Relaxed structures from a DFT study of a 5-layer stack of MoS2 in AbA BcB AbA CaC AcA stacking; sites lettered from the bottom, anions in capitals

They can include metastable forms, forms that only their symmetry keeps from distorting, and reference structures, such as a clean host or a free molecule. Many lattices were held, and may come from another functional.

A free-standing sheet (5 Mo and 10 S atoms), relaxed in r2SCAN+rVV10:
15
Lattice="2.7463 -1.5856 0 2.7463 1.5856 0 0 0 43" pbc="T T F"
S 0 0 7.513
Mo 1.831 0 9.072
S 0 0 10.63
S 1.831 0 13.73
Mo 3.662 0 15.288
S 1.831 0 16.846
S 0 0 19.937
Mo 1.831 0 21.496
S 0 0 23.054
S 3.662 0 26.145
Mo 0 0 27.704
S 3.662 0 29.263
S 0 0 32.381
Mo 3.662 0 33.941
S 0 0 35.499

A free-standing sheet (5 Mo and 10 S atoms), relaxed in rev-vdW-DF2:
15
Lattice="2.7394 -1.5816 0 2.7394 1.5816 0 0 0 43" pbc="T T F"
S 0 0 7.602
Mo 1.826 0 9.172
S 0 0 10.745
S 1.826 0 13.762
Mo 3.653 0 15.334
S 1.826 0 16.906
S 0 0 19.922
Mo 1.826 0 21.495
S 0 0 23.066
S 3.653 0 26.083
Mo 0 0 27.656
S 3.653 0 29.228
S 0 0 32.27
Mo 3.653 0 33.843
S 0 0 35.414

A free-standing sheet (5 Mo and 10 S atoms), relaxed in optB86b-vdW:
15
Lattice="2.7376 -1.5805 0 2.7376 1.5805 0 0 0 43" pbc="T T F"
S 0 0 7.562
Mo 1.825 0 9.134
S 0 0 10.707
S 1.825 0 13.742
Mo 3.65 0 15.315
S 1.825 0 16.887
S 0 0 19.922
Mo 1.825 0 21.495
S 0 0 23.067
S 3.65 0 26.103
Mo 0 0 27.675
S 3.65 0 29.248
S 0 0 32.308
Mo 3.65 0 33.882
S 0 0 35.453

A free-standing sheet (5 Mo and 10 S atoms), relaxed in LDA:
15
Lattice="2.7023 -1.5602 0 2.7023 1.5602 0 0 0 43" pbc="T T F"
S 0 0 7.914
Mo 1.802 0 9.47
S 0 0 11.029
S 1.802 0 13.922
Mo 3.603 0 15.48
S 1.802 0 17.038
S 0 0 19.934
Mo 1.802 0 21.493
S 0 0 23.05
S 3.603 0 25.948
Mo 0 0 27.507
S 3.603 0 29.066
S 0 0 31.991
Mo 3.603 0 33.551
S 0 0 35.107
